Relaxed structures: amorphous SiO2/HfO2 with an oxide layer of 75% Na and 25% La

Each slab has the added oxide between SiO2 below and HfO2 above. Learned potentials melted, quenched and relaxed it. DFT then relaxed only its middle, for up to 12 steps.

A slab (Hf24La2Na6O102Si24), relaxed in r2SCAN:
158
Lattice="10.5 0 0 0 10.5 0 0 0 28" pbc="T T F"
O 4.816 9.271 5.069
O 5.303 1.534 5.196
O 2.946 6.941 5.293
O 7.318 10.379 5.281
O 1.127 8.597 5.384
O 5.71 4.229 5.497
Si 5.718 0.02 5.643
O 1.994 0.681 5.713
O 5.503 6.865 5.777
Si 4.252 7.87 5.785
O 0.053 6.23 5.86
O 3.381 3.003 6.044
O 7.854 5.862 5.995
Si 1.434 7.113 5.978
O 9.991 10.393 5.987
Si 5.011 2.874 6.078
O 0.699 2.908 6.153
Si 1.025 9.971 6.212
Si 8.499 0.38 6.293
O 8.59 2.023 6.27
Si 6.28 5.552 6.284
Si 2.096 2.129 6.469
Si 9.253 5.872 6.828
Si 9.8 2.844 7
O 5.594 0.103 7.266
O 3.852 8.416 7.252
O 9.397 4.352 7.366
O 5.571 2.79 7.622
O 1.685 7.072 7.598
O 1.512 9.627 7.742
O 8.112 10.235 7.736
O 6.005 5.307 7.885
O 2.183 1.842 8.073
O 9.069 6.907 8.091
Si 2.499 8.381 8.134
O 10.091 1.973 8.337
Si 6.66 10.375 8.448
Si 5.738 3.947 8.761
Na 2.657 4.671 9.004
Si 1.01 2.077 9.201
O 6.93 1.197 9.413
O 7.224 3.8 9.382
O 2.92 8.289 9.637
O 6.135 9.345 9.629
Si 9.057 6.588 9.744
O 4.585 4.054 9.806
O 1.178 3.426 9.99
O 7.502 7.004 10.004
O 1.008 0.724 10.1
O 9.114 5.078 10.488
O 10.291 7.345 10.497
Si 7.749 4.223 10.812
O 8.985 0.397 10.918
Si 7.621 1.241 10.864
O 4.759 6.815 10.918
Si 3.552 7.932 11.062
Si 6.4 6.765 11.168
Si 0.06 0.37 11.339
Si 5.927 9.457 11.266
O 7.825 2.737 11.547
O 4.315 9.301 11.596
O 6.752 5.241 11.687
O 6.543 0.367 11.808
O 2.248 7.465 11.888
Si 0.58 7.803 11.912
O 0.52 9.432 11.869
O 6.609 8.164 12.015
Na 0.564 3.929 12.059
Na 4.41 4.191 12.081
O 0.286 1.491 12.453
Na 3.18 0.324 13.181
O 4.231 2.29 13.338
O 0.045 7.259 13.271
Si 0.353 1.795 14.071
O 9.414 2.617 14.238
O 1.455 2.959 14.158
La 6.276 1.436 14.34
O 3.902 4.915 14.298
Na 9.038 8.535 14.477
O 0.764 0.422 14.787
Hf 3.348 3.141 14.88
Na 1.544 8.273 14.897
O 4.648 10.391 14.885
O 7.812 10.376 14.953
O 8.042 4.874 15.211
Si 8.846 3.512 15.483
O 4.903 2.459 16.041
O 7.727 2.51 16.189
La 4.463 5.963 16.245
O 10.11 3.951 16.448
O 2.516 1.639 16.608
O 2.3 6.946 16.617
O 9.886 9.338 16.586
O 2.614 9.528 16.59
Hf 4.267 0.408 16.707
O 6.455 7.239 16.664
Hf 8.228 0.275 16.816
O 2.722 4.296 16.821
O 9.89 1.448 16.882
O 9.691 6.578 16.911
Hf 0.969 0.179 16.982
O 6.251 0.655 17.139
Hf 7.739 5.663 17.138
Hf 0.949 5.495 17.214
O 5.948 4.587 17.359
Hf 6.359 2.686 17.959
Hf 2.712 8.219 18.24
O 7.953 9.307 18.25
O 4.511 9.42 18.194
Hf 2.593 2.858 18.28
Hf 9.732 2.872 18.335
Hf 9.723 8.145 18.259
O 8.166 4.109 18.355
Hf 6.177 8.291 18.367
O 4.439 1.954 18.643
O 0.966 9.32 18.552
O 1.077 1.533 18.733
O 8.053 1.595 18.74
O 0.924 4.104 18.657
O 4.43 6.932 18.681
O 0.998 6.803 18.778
O 7.931 6.872 18.808
O 2.741 2.784 20.398
O 6.237 2.781 20.399
O 9.741 2.78 20.404
O 2.743 8.034 20.406
O 6.239 8.03 20.408
O 9.738 8.03 20.408
O 2.737 0.258 20.603
O 6.24 0.253 20.598
O 9.738 0.254 20.595
O 2.736 5.507 20.6
O 6.237 5.506 20.6
O 9.742 5.503 20.599
Hf 0.987 1.37 20.885
Hf 4.49 1.368 20.886
Hf 7.988 1.369 20.885
Hf 0.988 6.619 20.893
Hf 4.487 6.62 20.893
Hf 7.99 6.62 20.89
Hf 2.738 4.031 21.985
Hf 6.237 4.033 21.983
Hf 9.739 4.034 21.986
Hf 2.738 9.284 21.99
Hf 6.239 9.282 21.99
Hf 9.739 9.286 21.987
O 0.996 2.738 22.358
O 4.49 2.738 22.357
O 7.981 2.741 22.355
O 0.987 5.178 22.418
O 4.484 5.178 22.414
O 7.99 5.18 22.41
O 0.995 7.991 22.362
O 4.489 7.987 22.367
O 7.99 7.99 22.363
O 0.984 10.431 22.412
O 4.49 10.428 22.411
O 7.989 10.431 22.411

A slab (Hf24La2Na6O102Si24), relaxed in r2SCAN:
158
Lattice="10.5 0 0 0 10.5 0 0 0 29" pbc="T T F"
O 3.835 1.949 5.469
O 5.42 7.312 5.468
O 7.179 9.641 5.629
O 4.566 9.791 5.551
O 4.214 4.76 5.716
O 2.009 0.063 5.902
O 2.869 7.014 6.006
O 0.617 8.298 5.959
Si 5.799 8.831 6.034
O 9.753 10.49 5.961
Si 3.579 0.453 6.112
O 0.619 5.64 6.095
Si 4.319 6.324 6.211
O 7.817 1.751 6.318
Si 3.627 3.347 6.315
Si 8.202 0.136 6.441
O 2.006 3.444 6.492
Si 0.658 9.84 6.457
O 9.778 3.491 6.603
Si 1.352 7.005 6.555
Si 0.667 4.243 6.925
Si 8.435 2.931 7.303
O 5.976 8.555 7.627
O 3.978 0.544 7.69
O 4.425 3.103 7.71
O 7.401 4.099 7.826
O 4.625 6.351 7.814
O 8.092 10.269 8.036
O 0.725 9.852 8.066
O 1.272 7.04 8.189
Si 4.677 1.736 8.549
O 0.771 4.534 8.523
Si 5.634 7.336 8.64
O 8.822 2.155 8.67
O 6.238 1.427 8.873
Si 7.788 0.97 9.084
Si 7.769 5.046 9.119
O 9.251 5.874 9.137
O 6.863 6.361 9.089
Si 0.429 5.96 9.171
Na 8.564 8.429 9.602
Si 1.266 9.9 9.639
O 4.944 8.077 9.855
O 4.09 1.945 10.048
O 2.312 8.701 10.062
O 1.94 0.749 10.176
O 7.244 4.073 10.249
O 8.015 0.314 10.531
O 10.35 9.86 10.455
O 0.9 6.257 10.656
Si 3.767 8.597 10.845
Si 3.268 1.042 11.129
O 4.081 10.108 11.305
Si 9.441 0.421 11.385
O 9.721 2.03 11.38
O 5.688 5.369 11.823
Si 6.798 4.098 11.853
O 2.904 5.209 12.098
Si 1.3 5.605 12.132
O 3.94 7.547 12.07
O 0.49 4.192 12.157
O 8.383 4.42 12.326
Si 9.625 3.366 12.383
O 6.279 2.786 12.508
Si 4.315 5.96 12.489
O 2.911 1.557 12.601
O 9.285 10.213 12.785
O 0.951 6.614 13.318
Na 7.378 1.078 13.443
O 9.501 2.638 13.806
O 4.526 5.964 14.064
La 0.07 8.782 14.164
O 2.106 9.698 14.18
Hf 2.286 1.117 14.531
Na 4.15 8.453 14.554
O 1.406 3.057 14.885
Na 2.416 5.197 14.928
Si 10.414 2.49 15.141
O 0.266 0.875 15.297
O 6.54 7.668 15.316
O 7.034 10.445 15.323
Na 5.528 2.507 15.694
O 7.031 4.394 15.724
Hf 5.629 5.82 15.826
O 8.97 8.735 15.843
Si 7.328 8.961 15.866
O 3.533 1.01 16.047
O 9.437 2.971 16.314
O 4.119 4.379 16.377
O 4.115 7.179 16.466
La 8.672 0.751 17.245
Hf 8.064 4.078 17.508
O 7.124 9.154 17.545
O 6.883 2.319 17.603
O 6.725 5.843 17.686
O 1.782 5.858 17.73
O 1.759 2.331 17.801
Na 8.522 7.315 17.784
Hf 3.185 0.778 18.045
Hf 2.989 4.084 17.959
O 2.382 9.299 17.961
Hf 3.243 7.36 18.149
O 9.47 5.316 18.267
O 4.157 2.602 18.746
O 4.939 0.243 18.842
O 10.295 0.281 18.778
O 9.249 2.708 18.826
O 4.058 5.473 18.976
O 10.186 7.808 19.055
O 4.851 7.859 19.223
Hf 0.492 5.95 19.315
Hf 6.011 2.136 19.365
Hf 0.51 2.211 19.402
Hf 0.906 9.271 19.43
Hf 6.276 9.274 19.354
Hf 5.921 5.988 19.467
O 6.842 4.061 19.737
O 1.558 4.07 19.792
O 7.267 0.547 19.882
O 2.062 0.627 19.9
O 2.026 7.48 19.937
O 7.264 7.528 19.94
O 0.735 2.296 21.542
O 5.98 2.312 21.541
O 0.738 5.8 21.544
O 5.983 5.802 21.541
O 0.732 9.305 21.537
O 5.982 9.3 21.534
O 3.259 2.306 21.741
O 8.508 2.306 21.736
O 3.262 5.803 21.737
O 8.514 5.8 21.73
O 3.259 9.305 21.729
O 8.505 9.302 21.74
Hf 2.143 0.554 22.023
Hf 7.396 0.554 22.023
Hf 2.146 4.054 22.028
Hf 7.393 4.055 22.026
Hf 7.395 7.549 22.022
Hf 2.146 7.555 22.021
Hf 4.73 2.306 23.127
Hf 9.98 2.301 23.125
Hf 4.731 5.805 23.127
Hf 9.979 5.8 23.124
Hf 4.729 9.304 23.117
Hf 9.982 9.301 23.122
O 0.773 0.549 23.496
O 3.582 0.553 23.548
O 6.022 0.556 23.489
O 8.833 0.555 23.55
O 0.773 4.05 23.498
O 6.024 4.057 23.501
O 8.833 7.547 23.55
O 0.773 7.556 23.491
O 3.583 7.558 23.548
O 6.023 7.555 23.494
O 3.582 4.058 23.558
O 8.832 4.054 23.552

A slab (Hf24La2Na6O102Si24), relaxed in r2SCAN:
158
Lattice="10.5 0 0 0 10.5 0 0 0 28" pbc="T T F"
O 3.696 0.195 5.072
O 1.957 2.213 5.11
O 0.95 10.071 5.159
O 6.264 9.827 5.272
O 7.103 7.134 5.445
Si 2.177 0.62 5.532
O 6.562 4.452 5.54
O 9.173 5.46 5.536
O 8.821 9.131 5.455
O 1.336 4.87 5.626
O 0.394 7.495 5.787
Si 5.102 0.3 5.928
O 3.919 3.954 5.884
Si 7.304 8.705 5.9
Si 10.387 9.056 5.943
O 5.554 1.892 6.048
Si 2.313 3.588 5.976
Si 7.601 5.665 5.982
Si 0.138 5.901 6.137
Si 5.445 3.518 6.342
O 2.238 0.575 7.14
O 4.855 10.169 7.413
O 2.057 3.175 7.523
O 6.982 8.707 7.513
O 10.259 9.547 7.486
O 7.612 5.646 7.605
Na 2.857 8.966 7.654
O 0.058 5.784 7.751
O 5.776 3.847 7.932
Si 1.889 1.726 8.208
O 4.657 7.613 8.318
Si 5.565 8.991 8.278
O 0.335 1.472 8.604
O 1.478 7.831 8.579
Si 6.919 4.729 8.736
O 2.99 5.648 8.719
Si 1.365 6.311 8.797
Si 10.296 10.442 8.814
Si 4.344 6.339 9.307
O 8.763 0.071 9.362
O 2.932 1.71 9.428
O 7.984 3.874 9.556
O 5.792 5.598 9.583
O 5.64 9.181 9.919
O 0.605 9.9 10.104
O 3.186 9.623 10.234
O 0.078 3.641 10.399
O 1.01 5.96 10.351
O 4.095 7.107 10.731
O 6.642 1.021 10.813
Si 9.023 3.453 10.753
Si 8.214 0.475 10.876
Si 4.367 8.703 10.878
Si 2.986 2.216 10.974
O 2.504 3.733 11.126
Si 1.863 10.028 11.083
O 8.958 1.901 11.224
Si 1.084 4.615 11.268
Na 9.928 8.147 11.552
O 2.075 1.034 11.731
O 4.427 2.173 11.672
O 8.457 9.836 11.932
O 8.695 4.495 11.965
Si 5.937 1.692 12.125
O 1.627 8.918 12.229
O 4.238 8.924 12.497
O 6.765 3.021 12.57
O 0.846 4.869 12.786
Si 7.788 4.112 13.272
Si 2.813 8.46 13.335
O 5.777 0.706 13.371
Na 6.908 9.135 13.537
O 7.02 5.51 13.64
O 2.718 6.935 13.711
Na 0.38 3.035 13.935
La 3.98 5 14.042
O 8.692 3.477 14.454
Na 0.353 6.272 14.459
La 3.812 1.22 14.577
O 2.515 9.438 14.588
Na 7.463 1.439 14.701
O 2.488 3.155 14.681
O 5.34 3.297 14.833
O 8.641 7.444 14.83
Si 7.284 6.528 14.966
O 5.896 7.38 14.959
O 7.406 5.325 16.146
O 7.134 10.19 16.183
O 0.362 4.799 16.337
O 0.262 2.292 16.425
O 3.792 4.877 16.38
O 0.471 7.53 16.439
O 0.296 10.032 16.381
O 3.984 10.181 16.358
O 3.755 7.634 16.557
O 3.816 2.266 16.717
O 7.323 2.506 16.68
Hf 2.035 3.533 16.745
Hf 9.131 3.586 16.724
Hf 9.2 8.685 16.691
Hf 2.099 8.902 16.665
Hf 5.5 3.504 16.822
Hf 5.568 8.756 16.775
O 7.364 7.797 17.005
Hf 7.314 0.85 17.978
Hf 0.279 0.896 17.97
Hf 0.395 6.159 17.998
Hf 3.788 6.227 18.013
Hf 3.887 0.814 18.122
Hf 7.34 6.17 18.112
O 9.007 10.217 18.126
O 2.097 4.99 18.23
O 5.632 5.027 18.162
O 9.05 4.99 18.158
O 2.107 10.247 18.155
O 5.622 10.179 18.319
O 1.976 2.27 18.447
O 9.139 2.268 18.433
O 9.293 7.525 18.447
O 5.561 2.222 18.506
O 2.062 7.536 18.463
O 5.464 7.515 18.5
O 0.331 1.104 20.158
O 3.828 1.104 20.157
O 7.332 1.104 20.157
O 0.332 6.353 20.156
O 3.835 6.355 20.157
O 7.337 6.354 20.154
O 7.334 8.882 20.349
O 0.335 3.632 20.355
O 3.836 3.631 20.357
O 7.338 3.633 20.354
O 0.335 8.882 20.352
O 3.835 8.883 20.351
Hf 2.084 2.52 20.643
Hf 5.587 2.522 20.642
Hf 9.085 2.519 20.643
Hf 2.085 7.771 20.639
Hf 5.584 7.77 20.637
Hf 9.085 7.77 20.636
Hf 0.335 5.106 21.743
Hf 3.836 5.106 21.744
Hf 7.338 5.109 21.742
Hf 0.333 10.356 21.742
Hf 3.833 10.357 21.742
Hf 7.333 10.354 21.741
O 2.082 1.151 22.116
O 5.582 1.153 22.113
O 9.083 1.153 22.118
O 2.086 6.401 22.112
O 5.587 6.402 22.111
O 9.085 6.405 22.114
O 2.084 3.96 22.171
O 5.588 3.962 22.168
O 9.086 3.963 22.168
O 2.084 9.211 22.164
O 5.585 9.21 22.165
O 9.082 9.211 22.161

A slab (Hf24La2Na6O102Si24), relaxed in r2SCAN:
158
Lattice="10.5 0 0 0 10.5 0 0 0 29" pbc="T T F"
O 8.274 3.358 5.477
O 6.327 1.685 5.558
O 5.627 4.313 5.792
O 10.084 5.055 5.886
O 4.597 10.316 5.918
O 1.891 0.118 6.017
Si 6.782 3.162 6.049
O 0.167 2.249 6.191
Si 9.652 3.538 6.333
O 1.067 7.062 6.339
O 9.786 10.264 6.318
O 9.02 7.674 6.358
O 7.184 9.766 6.421
Si 5.993 0.391 6.486
O 3.303 5.57 6.634
O 3.271 8.268 6.558
Si 3.222 9.884 6.639
Si 0.534 0.724 6.721
Si 10.114 6.482 6.696
Si 8.67 9.215 6.849
Si 4.653 4.762 7.058
Si 2.508 6.942 7.051
O 6.888 3.154 7.677
O 4.352 3.371 7.895
O 9.363 3.619 7.916
O 5.704 0.952 8.01
O 5.41 5.811 8.024
O 3.261 10.345 8.191
O 9.987 6.098 8.289
O 0.81 0.624 8.35
Si 5.638 2.513 8.483
O 8.748 9.251 8.47
O 2.224 7.022 8.643
Si 9.175 4.836 8.955
O 6.569 7.898 8.968
Si 2.168 0.381 9.24
O 7.698 5.417 9.219
Si 6.348 6.304 9.224
Si 7.639 8.946 9.64
Na 4.382 8.826 9.765
O 5.925 2.841 9.996
O 2.831 1.538 10.085
O 6.791 10.258 10.141
Si 1.979 6.47 10.214
O 1.546 4.917 10.3
O 1.932 9.648 10.272
O 9.612 4.244 10.37
O 5.756 6.154 10.678
O 0.894 7.448 10.937
O 8.164 8.224 11.005
O 3.341 6.545 11.153
Si 0.459 4.133 11.273
Si 0.967 9.012 11.44
O 10.041 9.821 11.438
Si 5.883 3.112 11.599
Si 6.192 0.001 11.69
O 0.677 2.58 11.734
O 4.571 4.116 11.844
Si 4.66 5.742 11.774
O 4.876 9.627 11.855
Na 8.743 2.014 11.983
O 5.589 1.516 12.057
La 3.015 0.91 12.283
O 7.165 3.625 12.309
Si 8.767 9.146 12.259
O 7.596 10.289 12.527
O 0.216 4.818 12.707
O 1.71 9.317 12.815
O 5.108 6.448 13.146
Na 3.757 8.264 13.232
Na 8.937 6.06 13.31
O 9.303 8.38 13.527
O 2.615 2.486 13.741
Hf 0.519 3.024 13.832
O 9.172 2.401 14.212
Na 7.099 3.408 14.645
Si 5.799 6.73 14.659
O 7.151 5.841 14.823
O 6.06 8.313 14.855
O 1.419 4.179 15.155
O 2.943 8.634 15.151
O 0.789 1.46 15.351
La 0.551 8.578 15.383
O 4.596 6.254 15.618
O 7.582 0.511 15.712
O 3.576 0.684 15.675
O 10.136 6.339 15.721
Hf 2.71 2.467 15.78
Hf 9.346 1.476 16.118
Si 3.405 9.679 16.267
O 4.152 3.804 16.465
Hf 6.812 9.395 16.489
Hf 8.274 5.956 16.645
O 9.594 3.491 16.651
Si 3.962 5.418 16.844
Hf 0.671 4.906 16.864
O 7.81 7.772 16.979
O 9.727 9.998 16.954
O 2.426 5.878 17.175
O 2.072 9.521 17.217
O 4.813 9.517 17.162
O 1.717 3.091 17.443
O 7.191 4.396 17.404
O 9.609 5.502 18.143
O 8.782 1.658 18.175
O 4.808 5.583 18.194
O 5.504 1.718 18.302
Hf 5.499 3.674 18.616
Hf 8.847 3.639 18.71
O 7.088 9.841 18.66
Hf 9.24 10.312 18.901
O 3.179 0.818 19.047
Hf 5.104 10.483 19.094
O 0.571 0.808 19.167
Hf 1.879 9.705 19.198
Hf 1.894 2.405 19.267
O 3.628 3.479 19.639
O 0.074 8.837 19.591
O 0.164 3.446 19.655
O 7.13 3.494 19.734
Na 3.175 6.127 19.653
O 3.683 8.86 19.669
O 1.891 4.909 21.299
O 5.392 4.913 21.3
O 8.883 4.914 21.301
O 1.891 10.158 21.294
O 5.392 10.162 21.295
O 8.882 10.162 21.295
O 1.894 2.383 21.489
O 5.396 2.385 21.495
O 8.893 2.386 21.493
O 1.893 7.632 21.491
O 5.393 7.634 21.495
O 8.892 7.635 21.493
Hf 0.144 3.498 21.781
Hf 3.644 3.498 21.781
Hf 7.143 3.503 21.784
Hf 0.144 8.746 21.777
Hf 3.645 8.747 21.778
Hf 7.143 8.752 21.781
Hf 1.894 0.911 22.877
Hf 5.394 0.912 22.881
Hf 8.892 0.913 22.879
Hf 1.893 6.161 22.881
Hf 5.394 6.163 22.885
Hf 8.892 6.164 22.884
O 0.141 10.117 23.247
O 3.643 10.117 23.249
O 0.145 2.058 23.306
O 3.643 2.058 23.307
O 7.145 2.06 23.307
O 0.142 4.868 23.252
O 3.643 4.867 23.254
O 7.141 4.869 23.262
O 0.144 7.31 23.307
O 3.643 7.31 23.308
O 7.145 7.311 23.309
O 7.142 10.118 23.257

A slab (Hf24La2Na6O102Si24), relaxed in r2SCAN:
158
Lattice="10.5 0 0 0 10.5 0 0 0 29" pbc="T T F"
O 10.432 10.447 5.338
O 2.629 0.649 5.438
O 0.204 5.222 5.436
O 7.85 9.579 5.461
O 0.784 2.546 5.616
O 2.8 4.302 5.555
O 8.093 5.905 5.627
O 5.471 4.987 5.667
O 6.049 7.687 5.82
O 9.876 7.841 5.789
O 5.212 10.276 5.835
Si 1.084 0.961 5.919
Si 1.238 4.073 6.017
Si 9.383 9.387 6.031
Si 6.55 6.152 6.134
Si 9.622 6.257 6.136
O 4.524 2.376 6.151
Si 6.425 9.243 6.218
Si 4.026 0.804 6.307
Si 4.257 4.004 6.25
O 1.032 0.646 7.507
O 1.184 4.244 7.629
O 9.28 9.691 7.636
O 6.723 6.075 7.728
O 3.598 0.367 7.84
O 4.113 4.438 7.808
O 9.85 6.064 7.755
O 6.734 9.429 7.821
Si 2.177 0.593 8.629
Si 0.467 5.274 8.649
Si 8.024 10.09 8.584
O 7.815 1.216 8.675
Na 9.916 2.35 9.022
O 5.628 2.714 8.954
Si 4.783 4.049 9.218
Si 6.564 6.431 9.29
O 2.121 1.975 9.426
O 1.537 6.319 9.353
O 1.839 9.839 9.56
Si 7.11 2.364 9.655
O 5.517 7.625 9.65
O 8.12 3.521 9.756
O 0.004 4.375 9.917
O 5.791 5.116 9.882
O 8.012 6.855 9.898
O 7.928 9.526 10.067
Na 5.098 0.012 10.343
O 3.628 3.826 10.344
O 10.162 8.407 10.271
Si 8.619 8.175 10.656
Si 2.697 2.586 10.82
Si 0.915 9.322 10.84
Si 2.032 6.638 10.905
O 6.702 1.532 11.024
O 3.629 6.462 11.093
Si 4.851 7.59 11.173
Si 0.372 4.292 11.514
O 1.79 8.12 11.499
O 3.577 1.51 11.617
O 1.394 3.027 11.665
O 4.477 8.996 11.711
O 0.553 0.011 11.795
O 1.187 5.63 11.863
O 5.971 6.792 12.081
Na 5.208 4.695 12.167
O 8.283 8.115 12.216
O 9.69 3.925 12.521
Si 6.979 1.78 12.637
O 7.075 3.435 12.733
Si 7.231 7.183 13.065
Si 3.98 1.789 13.232
O 8.221 1.073 13.304
O 8.038 5.802 13.28
O 5.562 1.408 13.365
O 3.789 3.404 13.387
Si 8.33 4.244 13.397
Na 3.203 8.982 13.55
La 0.102 1.184 13.874
O 3.121 0.775 14.125
O 6.745 7.891 14.368
O 8.472 3.738 14.895
O 2.309 6.172 15.029
Hf 3.55 4.631 15.091
O 5.23 5.558 15.249
Na 7.655 9.908 15.201
O 10.347 10.218 15.44
O 0.56 2.872 15.482
O 4.528 9.183 15.486
Na 6.312 3.304 15.885
O 3.558 2.691 15.969
Hf 5.484 7.553 16.061
Hf 3.933 0.488 16.168
O 5.714 1.25 16.613
Hf 9.474 3.67 16.68
O 2.049 0.834 16.9
Hf 1.626 6.525 16.915
O 7.018 8.324 16.927
O 2.411 8.541 17.011
Hf 1.826 2.875 17.122
O 3.031 4.804 17.063
O 0.01 7.728 17.088
O 0.536 4.827 17.171
Hf 0.717 9.744 17.191
O 8.369 5.123 17.539
O 7.897 2.52 17.601
O 4.485 7.066 17.834
O 10.413 2.362 18.057
O 5.397 3.695 18.347
La 8.568 7.8 18.335
O 9.521 10.103 18.271
O 4.309 10.458 18.29
Hf 5.78 1.46 18.585
Hf 3.437 8.642 18.799
Hf 7.22 4.32 18.941
Hf 3.696 4.931 18.947
Hf 8.95 1.341 18.996
O 2.239 6.53 19
O 2.538 3.226 19.059
O 7.097 0.061 19.171
O 1.643 9.789 19.156
O 7.039 6.34 19.353
O 7.357 2.535 19.937
O 5.012 8.54 20.422
O 10.369 1.29 20.65
O 5.09 5.094 20.598
O 0.093 4.796 20.742
O 10.474 8.138 20.741
O 5.317 1.337 20.85
O 2.505 8.303 20.793
O 2.522 1.185 20.938
O 2.583 4.841 20.852
Hf 1.682 3.049 21.079
O 7.777 4.542 21.142
Hf 1.476 6.503 21.098
Hf 6.509 9.998 21.085
Hf 1.394 9.999 21.162
Hf 6.718 6.368 21.269
O 7.753 8.393 21.313
O 7.828 0.909 21.738
Hf 6.63 2.846 22.228
Hf 3.992 8.276 22.207
Hf 9.356 4.727 22.326
Hf 4.112 4.977 22.361
Hf 9.415 8.069 22.363
Hf 4.044 1.09 22.459
Hf 9.589 1.39 22.459
O 3.269 3.054 22.53
O 0.353 3.053 22.605
O 5.341 6.806 22.643
O 0.162 6.479 22.668
O 2.849 6.594 22.696
O 5.288 9.813 22.655
O 8.222 6.419 22.786
O 2.738 9.936 22.768
O 10.261 9.964 22.811
O 5.801 4.332 23.147
O 8.44 2.999 23.168
O 5.57 1.78 23.467

A slab (Hf24La2Na6O102Si24), relaxed in r2SCAN:
158
Lattice="10.5 0 0 0 10.5 0 0 0 29" pbc="T T F"
O 8.019 7.15 5.468
O 6.321 9.27 5.574
O 5.318 6.712 5.72
O 8.17 0.663 5.924
O 4.869 4.063 5.861
Si 6.573 7.713 6.046
O 5.598 1.404 6.096
O 0.346 6.641 6.115
O 3.066 2.214 6.274
Si 6.651 0.181 6.36
O 2.818 5.676 6.367
O 0.367 1.914 6.512
Si 4.449 5.534 6.461
Si 9.285 6.987 6.507
Si 4.62 2.615 6.593
O 8.524 3.012 6.693
Si 9.27 1.555 6.789
O 1.88 10.378 6.839
Si 1.857 1.486 7.071
Si 1.638 6.504 7.117
O 9.398 8.479 7.159
O 8.886 5.684 7.389
O 2.342 7.92 7.437
O 6.735 7.722 7.666
Si 8.494 4.187 7.805
O 6.513 10.289 7.958
O 9.37 0.597 8.112
O 4.791 5.529 8.056
Si 1.972 9.331 8.072
O 4.869 2.918 8.195
Si 9.541 9.507 8.415
O 7.057 4.287 8.506
O 1.124 5.967 8.584
O 2.27 1.735 8.659
O 9.59 3.572 8.833
Si 6.81 8.898 8.776
Si 5.484 4.293 8.85
O 0.569 9.319 8.908
O 3.149 9.835 9.064
O 8.323 9.059 9.427
Na 6.651 1.491 9.652
Si 2.944 0.782 9.819
O 5.684 8.403 9.781
Si 1.859 6.27 10.021
O 3.216 7.178 10.134
O 4.444 1.043 10.353
O 5.186 4.374 10.43
Si 9.322 3.4 10.47
O 2.134 4.784 10.625
O 7.956 2.739 10.813
Si 4.564 7.84 10.829
O 0.686 6.976 10.887
O 0.081 2.502 10.966
O 1.957 0.744 11.106
O 9.502 4.903 11.137
O 6.619 0.01 11.443
Si 5.054 0.147 11.657
O 5.319 6.676 11.676
O 4.244 9.17 11.707
Si 10.271 6.076 11.905
Na 8.324 9.076 11.912
Si 1.06 1.779 11.988
Si 5.19 5.05 11.96
Si 2.226 4.486 12.219
O 2.018 2.944 12.633
Na 6.924 2.182 12.693
O 3.697 4.907 12.684
O 9.414 7.036 12.827
O 0.991 5.375 12.887
O 4.621 0.954 12.958
O 6.211 4.426 12.983
O 0.305 1.066 13.206
Na 7.504 5.901 14.103
O 0.823 9.346 14.443
O 3.645 7.926 14.502
Si 0.441 0.384 14.726
La 3.748 10.259 14.695
La 0.553 7.169 14.775
Na 5.053 3.375 15.012
O 1.796 1.025 15.434
O 9.562 0.657 15.509
O 9.254 6.027 15.536
O 5.448 1.06 15.569
Na 1.562 3.397 15.745
O 2.472 5.863 15.716
Si 3.809 6.871 15.675
O 5.295 6.195 15.828
O 3.484 7.6 17.143
O 3.471 2.457 17.172
O 7.566 1.977 17.326
Hf 5.821 0.828 17.431
O 0.381 2.067 17.415
O 7.412 4.624 17.367
O 0.541 4.68 17.44
Hf 9.216 5.762 17.443
O 7.379 9.952 17.389
O 3.885 10.232 17.384
Hf 9.216 0.759 17.528
O 0.535 10.025 17.483
Hf 2.133 0.967 17.685
O 0.241 7.222 17.658
O 3.976 5.078 17.829
Hf 5.891 5.928 17.812
Hf 2.114 6.028 17.907
O 7.816 7.104 18.049
O 5.593 2.27 18.902
Hf 7.458 3.271 18.947
Hf 3.862 3.392 18.942
O 5.517 7.561 18.926
Hf 3.872 8.781 18.881
Hf 0.376 3.317 19.022
Hf 0.566 8.755 18.974
Hf 7.264 8.773 18.987
O 9.173 2.091 19.238
O 2.145 2.202 19.311
O 2.233 7.518 19.288
O 9.171 9.692 19.331
O 9.182 4.7 19.377
O 2.194 10.047 19.404
O 5.625 10.026 19.396
O 2.087 4.728 19.483
O 5.83 4.722 19.473
O 0.418 3.563 21.104
O 3.914 3.564 21.107
O 7.423 3.566 21.106
O 0.413 8.814 21.099
O 3.923 8.815 21.1
O 7.418 8.816 21.099
O 0.422 0.842 21.287
O 3.917 0.843 21.292
O 7.419 0.842 21.293
O 0.419 6.088 21.297
O 3.918 6.09 21.294
O 7.417 6.091 21.295
Hf 2.168 4.971 21.589
Hf 5.667 4.974 21.586
Hf 9.168 4.972 21.589
Hf 2.168 10.224 21.578
Hf 5.668 10.225 21.581
Hf 9.17 10.223 21.579
Hf 0.421 2.307 22.685
Hf 3.917 2.307 22.688
Hf 7.421 2.307 22.686
Hf 0.418 7.558 22.684
Hf 3.919 7.559 22.683
Hf 7.418 7.562 22.684
O 2.166 8.848 23.046
O 2.168 1.154 23.113
O 5.668 1.161 23.108
O 9.172 1.158 23.106
O 2.164 3.598 23.063
O 5.668 3.601 23.057
O 9.173 3.6 23.064
O 2.171 6.408 23.115
O 5.667 6.411 23.113
O 9.166 6.41 23.112
O 5.67 8.854 23.055
O 9.167 8.852 23.054
